Relaxed crystal structures

MnFe4CoSi4 (Cm), relaxed in PBE:
{"group": "Cm", "cell": {"a": 11.822, "b": 3.907, "c": 4.829, "beta": 106.23}, "sites": [["Mn", "2a", 0, 0, 0], ["Fe", "2a", -0.0003, 0, 0.5002], ["Fe", "2a", 0.6051, 0, 0.892], ["Fe", "2a", 0.3963, 0, 0.1094], ["Fe", "2a", 0.7956, 0, 0.6915], ["Co", "2a", 0.2046, 0, 0.3087], ["Si", "2a", 0.597, 0, 0.383], ["Si", "2a", 0.4034, 0, 0.6196], ["Si", "2a", 0.1979, 0, 0.8036], ["Si", "2a", 0.8036, 0, 0.1965]]}
